Relaxed structures from a DFT study of Sb on Si's site at the 90° Shockley partial in Si (Fd-3m)

They can include metastable forms and reference structures, such as a clean host or a free molecule. Learned potentials proposed many of the starting structures, and made any amorphous part.

The defect in the dipole's cell (SbSi575, charge +1), relaxed in r2SCAN:
576
Lattice="18.8602 -18.9094 0.0129 21.0645 18.9094 -0.0214 0 0 15.3992" pbc="T T T"
Si 19.64 -16.156 0.016
Si 21.833 -15.368 0.013
Si 15.064 -13.002 0.012
Si 17.286 -12.21 0.009
Si 23.931 -12.168 0.01
Si 10.536 -9.867 0.013
Si 17.256 -9.847 0.005
Si 19.527 -6.682 0.005
Si 8.256 -5.884 0.01
Si 21.753 -5.892 0
Si 28.345 -5.93 0.022
Si 28.387 -3.586 0.03
Si 15.165 -3.524 0.003
Si 21.856 -3.533 0.006
Si 3.679 -2.76 0.02
Si 24.092 -2.748 -0.001
Si 17.738 -0.392 0.009
Si 1.081 0.391 0.029
Si 34.012 2.703 0.014
Si 7.343 2.787 0
Si 20.26 2.753 0.005
Si 13.746 2.896 0.017
Si 29.331 3.431 0.045
Si 22.511 3.547 0.005
Si 36.222 3.543 0.004
Si 15.954 3.608 0.007
Si 29.357 5.828 0.021
Si 16.017 5.943 0.01
Si 22.617 5.905 0.004
Si 31.603 6.641 -0.002
Si 18.227 6.712 0.003
Si 24.861 6.679 0.007
Si 24.89 9.045 0.004
Si 11.648 9.062 -0.009
Si 18.249 9.058 0.006
Si 13.852 9.826 0.026
Si 20.456 9.85 -0.001
Si 27.125 9.828 0.014
Si 20.421 12.205 -0.003
Si 27.101 12.203 0.002
Si 16.021 12.941 -0.011
Si 22.63 12.994 -0.005
Si 22.535 15.352 -0.007
Si 18.104 16.132 -0.011
Si 3.348 -0.402 0.08
Si 7.63 0.424 0.071
Si 13.828 12.159 0.058
Si 30.6 -2.854 0.157
Si 13.349 0.614 0.263
Si 31.136 -0.611 0.661
Si 11.136 0.616 1.254
Si 33.338 -0.609 1.66
Si 20.695 -9.91 1.771
Si 11.717 -3.423 1.805
Si 10.58 2.867 1.76
Si 16.32 -16.151 1.941
Si 18.522 -15.355 1.943
Si 18.416 -12.997 1.929
Si 25.032 -12.966 1.92
Si 13.887 -12.261 1.934
Si 20.64 -12.25 1.922
Si 13.86 -9.868 1.92
Si 27.194 -9.822 1.906
Si 16.091 -9.055 1.905
Si 29.41 -9.095 1.927
Si 9.425 -9.041 1.942
Si 22.858 -9.034 1.919
Si 29.403 -6.776 1.933
Si 16.153 -6.677 1.943
Si 22.841 -6.682 1.922
Si 9.431 -6.637 1.93
Si 18.393 -5.87 1.904
Si 25.059 -5.905 1.925
Si 11.681 -5.821 1.868
Si 25.145 -3.552 1.926
Si 4.833 -3.536 1.949
Si 18.513 -3.511 1.93
Si 33.749 -2.898 1.928
Si 14.053 -2.697 1.907
Si 20.773 -2.74 1.926
Si 21.049 -0.389 1.912
Si 27.613 -0.426 1.884
Si 23.322 0.395 1.863
Si 37.707 0.398 1.915
Si 23.621 2.744 1.918
Si 4.079 2.754 1.933
Si 16.968 2.76 1.937
Si 32.728 3.381 1.93
Si 19.194 3.55 1.933
Si 25.915 3.492 1.915
Si 6.23 3.602 1.905
Si 12.713 3.73 1.921
Si 32.711 5.796 1.92
Si 19.298 5.904 1.929
Si 25.986 5.868 1.921
Si 12.737 6.037 1.931
Si 14.951 6.74 1.935
Si 21.521 6.699 1.928
Si 8.348 6.765 1.862
Si 28.262 9.028 1.938
Si 14.956 9.067 1.946
Si 21.555 9.058 1.927
Si 17.154 9.849 1.93
Si 23.779 9.846 1.926
Si 17.117 12.191 1.928
Si 23.754 12.21 1.924
Si 19.309 12.988 1.923
Si 25.977 13.007 1.927
Si 19.21 15.338 1.915
Si 21.396 16.141 1.916
Si 21.08 18.499 1.926
Si 31.595 -6.011 2.021
Si 27.362 -2.784 1.957
Si 7.056 -2.708 1.956
Si 14.53 -0.369 2.009
Si 4.48 0.408 2.001
Si 16.747 0.407 1.96
Si 30.38 2.645 2.031
Si 28.248 6.629 1.96
Si 31.575 -3.687 2.09
Si 6.793 -0.342 2.107
Si 29.81 0.338 2.323
Si 11.234 -0.342 3.462
Si 34.247 0.329 3.678
Si 9.471 3.682 3.695
Si 26.099 -9.069 3.839
Si 12.764 -9.03 3.847
Si 12.783 -6.63 3.825
Si 24.091 -2.742 3.848
Si 10.657 -2.648 3.754
Si 24.301 -0.391 3.824
Si 36.562 -0.42 3.784
Si 1.102 0.4 3.846
Si 26.519 0.376 3.776
Si 33.975 2.693 3.829
Si 13.687 2.784 3.827
Si 22.525 3.543 3.845
Si 36.199 3.513 3.836
Si 22.628 5.906 3.847
Si 9.454 6.006 3.764
Si 24.875 6.684 3.844
Si 24.908 9.06 3.846
Si 20.412 12.194 3.848
Si 27.144 12.251 3.847
Si 22.619 12.984 3.846
Si 22.518 15.34 3.841
Si 18.107 16.144 3.838
Si 19.647 -16.15 3.869
Si 21.834 -15.354 3.87
Si 15.038 -13.035 3.859
Si 21.749 -13.002 3.863
Si 17.268 -12.264 3.862
Si 23.938 -12.203 3.858
Si 10.538 -9.873 3.863
Si 17.072 -9.918 3.86
Si 23.903 -9.862 3.855
Sb 19.488 -9.059 3.858
Si 26.096 -6.741 3.85
Si 19.524 -6.495 3.857
Si 28.311 -6.039 3.854
Si 15.042 -5.862 3.864
Si 21.789 -5.866 3.856
Si 8.319 -5.804 3.864
Si 28.332 -3.732 3.864
Si 34.816 -3.612 3.88
Si 15.123 -3.485 3.87
Si 21.864 -3.515 3.852
Si 8.309 -3.39 3.854
Si 3.654 -2.77 3.864
Si 17.416 -2.732 3.867
Si 3.335 -0.409 3.87
Si 17.723 -0.384 3.922
Si 13.43 0.427 3.901
Si 19.997 0.402 3.872
Si 26.986 2.702 3.877
Si 20.273 2.753 3.855
Si 7.298 2.889 3.857
Si 15.902 3.557 3.857
Si 29.352 5.82 3.916
Si 15.994 5.908 3.859
Si 31.603 6.632 3.855
Si 18.209 6.69 3.853
Si 11.645 6.773 3.852
Si 18.238 9.04 3.851
Si 11.642 9.092 3.859
Si 13.859 9.817 3.878
Si 20.445 9.839 3.852
Si 27.147 9.859 3.855
Si 13.842 12.139 3.91
Si 16.02 12.956 3.862
Si 30.466 -2.871 4.025
Si 29.322 3.422 3.979
Si 7.705 0.599 4.123
Si 29.908 -0.62 4.531
Si 9.908 0.607 5.124
Si 27.695 -0.613 5.523
Si 10.447 2.85 5.628
Si 11.707 -3.433 5.739
Si 33.411 -0.434 5.715
Si 37.694 0.39 5.704
Si 8.362 6.746 5.715
Si 21.101 18.507 5.743
Si 16.295 -16.161 5.788
Si 18.505 -15.367 5.793
Si 18.406 -13.007 5.8
Si 25.031 -12.95 5.799
Si 20.631 -12.261 5.804
Si 13.931 -12.213 5.788
Si 13.882 -9.836 5.781
Si 27.201 -9.831 5.761
Si 22.846 -9.052 5.795
Si 29.405 -9.065 5.794
Si 9.423 -9.048 5.791
Si 16.109 -9.041 5.816
Si 16.167 -6.673 5.777
Si 22.822 -6.704 5.792
Si 29.399 -6.743 5.802
Si 9.429 -6.647 5.786
Si 31.603 -6.001 5.844
Si 18.404 -5.869 5.815
Si 25.036 -5.94 5.777
Si 11.675 -5.83 5.765
Si 4.817 -3.554 5.78
Si 25.092 -3.603 5.779
Si 18.527 -3.515 5.789
Si 27.303 -2.896 5.769
Si 33.704 -2.796 5.784
Si 7.026 -2.711 5.771
Si 14.014 -2.691 5.819
Si 20.786 -2.74 5.783
Si 21.066 -0.391 5.792
Si 4.319 0.401 5.822
Si 16.588 0.413 5.846
Si 23.306 0.409 5.773
Si 4.083 2.765 5.784
Si 16.955 2.754 5.785
Si 23.6 2.758 5.781
Si 19.19 3.542 5.777
Si 25.874 3.529 5.781
Si 32.854 3.502 5.787
Si 6.239 3.624 5.801
Si 12.66 3.584 5.754
Si 12.705 5.929 5.762
Si 19.296 5.901 5.777
Si 25.97 5.894 5.78
Si 32.775 5.876 5.776
Si 14.917 6.697 5.784
Si 21.523 6.69 5.774
Si 28.226 6.664 5.81
Si 14.939 9.036 5.799
Si 21.554 9.05 5.773
Si 28.253 9.049 5.787
Si 17.145 9.817 5.776
Si 23.779 9.834 5.772
Si 17.12 12.158 5.773
Si 23.749 12.198 5.768
Si 19.305 12.987 5.771
Si 25.97 12.992 5.77
Si 19.214 15.344 5.766
Si 21.402 16.144 5.767
Si 20.684 -9.921 5.949
Si 31.579 -3.679 5.898
Si 6.528 -0.377 5.883
Si 14.266 -0.33 5.947
Si 30.631 2.676 5.889
Si 31.228 0.369 6.177
Si 9.815 -0.374 7.309
Si 26.778 0.332 7.538
Si 10.406 -2.681 7.597
Si 24.455 -0.406 7.64
Si 34.516 0.369 7.601
Si 9.467 3.674 7.587
Si 9.446 5.996 7.642
Si 19.64 -16.156 7.721
Si 21.834 -15.368 7.726
Si 15.064 -13.002 7.717
Si 21.752 -13.016 7.733
Si 17.286 -12.211 7.724
Si 23.931 -12.167 7.714
Si 10.535 -9.867 7.72
Si 17.256 -9.847 7.72
Si 23.927 -9.825 7.727
Si 12.766 -9.051 7.708
Si 26.128 -9.037 7.692
Si 12.808 -6.666 7.676
Si 19.527 -6.682 7.719
Si 26.133 -6.697 7.703
Si 8.256 -5.884 7.71
Si 15.063 -5.891 7.71
Si 21.753 -5.892 7.716
Si 28.345 -5.93 7.723
Si 28.387 -3.585 7.731
Si 34.807 -3.634 7.685
Si 8.184 -3.512 7.698
Si 15.165 -3.524 7.705
Si 21.856 -3.533 7.711
Si 3.679 -2.761 7.72
Si 17.435 -2.738 7.715
Si 24.092 -2.748 7.702
Si 17.738 -0.393 7.717
Si 36.724 -0.413 7.663
Si 1.081 0.391 7.73
Si 19.978 0.405 7.697
Si 27.024 2.693 7.667
Si 34.012 2.702 7.714
Si 7.343 2.787 7.702
Si 20.26 2.753 7.706
Si 13.746 2.896 7.716
Si 29.331 3.431 7.747
Si 22.511 3.547 7.706
Si 36.222 3.543 7.706
Si 15.954 3.608 7.707
Si 29.357 5.827 7.722
Si 16.017 5.943 7.709
Si 22.617 5.905 7.704
Si 31.603 6.641 7.701
Si 11.649 6.74 7.683
Si 18.227 6.712 7.703
Si 24.861 6.678 7.707
Si 24.89 9.045 7.703
Si 11.648 9.062 7.69
Si 18.249 9.058 7.704
Si 13.852 9.826 7.724
Si 20.456 9.85 7.698
Si 27.125 9.828 7.715
Si 20.421 12.205 7.696
Si 27.101 12.203 7.701
Si 16.021 12.941 7.689
Si 22.63 12.994 7.695
Si 22.535 15.352 7.692
Si 18.104 16.132 7.689
Si 19.476 -9.043 7.757
Si 3.348 -0.402 7.781
Si 7.63 0.424 7.772
Si 13.828 12.159 7.758
Si 30.6 -2.854 7.857
Si 13.349 0.614 7.963
Si 31.136 -0.61 8.362
Si 11.136 0.616 8.954
Si 33.339 -0.607 9.362
Si 11.717 -3.423 9.506
Si 10.581 2.867 9.459
Si 16.322 -16.15 9.643
Si 18.523 -15.351 9.645
Si 18.423 -12.995 9.643
Si 25.031 -12.965 9.625
Si 13.891 -12.257 9.64
Si 20.63 -12.205 9.641
Si 13.886 -9.865 9.631
Si 27.201 -9.822 9.612
Si 16.125 -9.061 9.643
Si 29.415 -9.095 9.628
Si 9.423 -9.041 9.646
Si 22.813 -9.039 9.638
Si 29.404 -6.776 9.633
Si 16.165 -6.684 9.642
Si 22.841 -6.689 9.636
Si 9.431 -6.637 9.631
Si 18.41 -5.901 9.641
Si 25.055 -5.906 9.627
Si 11.683 -5.822 9.57
Si 25.144 -3.554 9.628
Si 4.833 -3.537 9.648
Si 18.519 -3.536 9.641
Si 33.749 -2.896 9.628
Si 14.054 -2.698 9.61
Si 20.77 -2.745 9.632
Si 21.048 -0.394 9.614
Si 27.613 -0.427 9.584
Si 23.32 0.393 9.564
Si 37.708 0.4 9.615
Si 4.082 2.749 9.639
Si 23.621 2.742 9.619
Si 16.967 2.762 9.638
Si 32.73 3.383 9.631
Si 25.914 3.49 9.616
Si 6.23 3.602 9.606
Si 19.194 3.55 9.634
Si 12.713 3.731 9.621
Si 32.716 5.798 9.621
Si 19.297 5.905 9.629
Si 25.986 5.867 9.621
Si 12.738 6.037 9.63
Si 14.952 6.741 9.634
Si 21.521 6.699 9.628
Si 8.348 6.765 9.563
Si 28.26 9.028 9.639
Si 14.957 9.068 9.645
Si 21.554 9.058 9.626
Si 17.155 9.849 9.629
Si 23.778 9.846 9.625
Si 17.117 12.191 9.627
Si 23.753 12.21 9.623
Si 19.309 12.988 9.622
Si 25.977 13.007 9.626
Si 19.21 15.338 9.614
Si 21.396 16.14 9.616
Si 21.079 18.499 9.626
Si 20.607 -9.847 9.653
Si 31.596 -6.01 9.721
Si 27.36 -2.784 9.658
Si 7.056 -2.709 9.656
Si 14.53 -0.37 9.71
Si 4.481 0.404 9.702
Si 16.746 0.41 9.664
Si 30.382 2.645 9.731
Si 28.247 6.628 9.661
Si 31.576 -3.686 9.79
Si 6.794 -0.344 9.807
Si 29.809 0.338 10.023
Si 11.234 -0.342 11.162
Si 34.25 0.335 11.378
Si 9.472 3.681 11.395
Si 26.097 -9.069 11.539
Si 12.77 -9.031 11.546
Si 26.098 -6.742 11.55
Si 12.789 -6.631 11.524
Si 24.078 -2.756 11.548
Si 10.656 -2.648 11.453
Si 24.296 -0.402 11.524
Si 36.563 -0.419 11.484
Si 1.103 0.399 11.546
Si 26.514 0.371 11.475
Si 33.984 2.701 11.528
Si 13.686 2.784 11.527
Si 22.524 3.542 11.544
Si 36.207 3.528 11.536
Si 22.628 5.905 11.547
Si 9.456 6.005 11.464
Si 24.874 6.683 11.543
Si 24.906 9.059 11.545
Si 20.412 12.194 11.548
Si 27.144 12.251 11.546
Si 22.619 12.983 11.546
Si 22.517 15.339 11.541
Si 18.108 16.145 11.538
Si 19.648 -16.152 11.569
Si 21.834 -15.35 11.57
Si 15.061 -13.015 11.558
Si 21.739 -13 11.562
Si 17.284 -12.217 11.561
Si 23.93 -12.197 11.557
Si 10.542 -9.873 11.563
Si 17.261 -9.852 11.559
Si 23.899 -9.854 11.555
Si 19.484 -9.057 11.558
Si 19.524 -6.697 11.557
Si 28.313 -6.039 11.554
Si 15.051 -5.867 11.564
Si 21.747 -5.9 11.556
Si 8.319 -5.804 11.564
Si 28.333 -3.732 11.563
Si 34.817 -3.611 11.58
Si 15.127 -3.49 11.569
Si 21.851 -3.545 11.552
Si 8.309 -3.39 11.554
Si 3.654 -2.772 11.564
Si 17.42 -2.737 11.566
Si 3.334 -0.413 11.57
Si 17.724 -0.388 11.622
Si 13.43 0.427 11.6
Si 19.996 0.401 11.572
Si 26.985 2.699 11.576
Si 20.273 2.752 11.555
Si 7.299 2.889 11.556
Si 15.901 3.56 11.557
Si 29.352 5.82 11.615
Si 15.993 5.91 11.559
Si 31.604 6.633 11.554
Si 18.209 6.691 11.552
Si 11.647 6.773 11.552
Si 18.238 9.04 11.55
Si 11.648 9.092 11.559
Si 13.863 9.818 11.578
Si 20.445 9.839 11.552
Si 27.144 9.859 11.555
Si 13.843 12.14 11.61
Si 16.021 12.957 11.562
Si 30.466 -2.87 11.725
Si 29.322 3.421 11.679
Si 7.705 0.598 11.823
Si 29.908 -0.619 12.23
Si 9.908 0.606 12.824
Si 27.695 -0.614 13.221
Si 10.448 2.85 13.328
Si 11.707 -3.433 13.438
Si 33.413 -0.432 13.413
Si 37.695 0.392 13.403
Si 8.363 6.746 13.413
Si 21.1 18.506 13.442
Si 16.297 -16.159 13.485
Si 18.506 -15.363 13.491
Si 18.413 -13.005 13.486
Si 25.03 -12.95 13.493
Si 13.935 -12.209 13.481
Si 20.621 -12.215 13.484
Si 20.596 -9.858 13.466
Si 13.908 -9.833 13.469
Si 27.208 -9.831 13.454
Si 22.802 -9.058 13.476
Si 29.41 -9.064 13.492
Si 9.421 -9.048 13.486
Si 16.143 -9.046 13.477
Si 16.179 -6.679 13.477
Si 22.823 -6.712 13.477
Si 29.401 -6.743 13.501
Si 9.43 -6.647 13.485
Si 31.604 -6.001 13.543
Si 18.422 -5.899 13.477
Si 25.033 -5.941 13.474
Si 11.677 -5.83 13.461
Si 4.817 -3.554 13.48
Si 25.092 -3.606 13.477
Si 18.533 -3.539 13.478
Si 27.301 -2.896 13.468
Si 33.704 -2.794 13.483
Si 7.027 -2.712 13.47
Si 14.014 -2.692 13.516
Si 20.783 -2.745 13.477
Si 21.066 -0.396 13.489
Si 4.32 0.398 13.52
Si 16.587 0.416 13.542
Si 23.305 0.406 13.471
Si 4.085 2.76 13.477
Si 16.954 2.756 13.482
Si 23.6 2.755 13.48
Si 19.19 3.543 13.476
Si 25.874 3.528 13.48
Si 32.856 3.505 13.486
Si 6.239 3.624 13.499
Si 12.66 3.584 13.454
Si 12.706 5.929 13.462
Si 19.295 5.901 13.476
Si 25.97 5.893 13.479
Si 32.779 5.878 13.474
Si 14.917 6.697 13.485
Si 21.523 6.69 13.473
Si 28.225 6.664 13.509
Si 14.94 9.036 13.5
Si 21.554 9.05 13.473
Si 28.252 9.049 13.486
Si 17.146 9.817 13.477
Si 23.779 9.834 13.472
Si 17.121 12.158 13.472
Si 23.749 12.198 13.468
Si 19.305 12.987 13.471
Si 25.97 12.991 13.47
Si 19.214 15.344 13.465
Si 21.402 16.144 13.466
Si 31.58 -3.678 13.597
Si 6.529 -0.379 13.583
Si 14.265 -0.331 13.646
Si 30.633 2.677 13.588
Si 31.229 0.37 13.875
Si 9.815 -0.374 15.009
Si 26.779 0.333 15.237
Si 10.406 -2.682 15.295
Si 24.455 -0.406 15.339
Si 34.516 0.369 15.301
Si 9.467 3.674 15.287
Si 9.446 5.996 15.34
Si 21.752 -13.015 15.394
Si 23.927 -9.825 15.389
Si 12.767 -9.051 15.387
Si 19.476 -9.043 15.366
Si 26.128 -9.037 15.378
Si 12.808 -6.665 15.373
Si 26.133 -6.697 15.397
Si 15.064 -5.891 15.399
Si 34.807 -3.634 15.383
Si 8.184 -3.512 15.398
Si 17.435 -2.738 15.394
Si 36.724 -0.413 15.362
Si 19.978 0.405 15.392
Si 27.024 2.694 15.366
Si 11.649 6.74 15.382
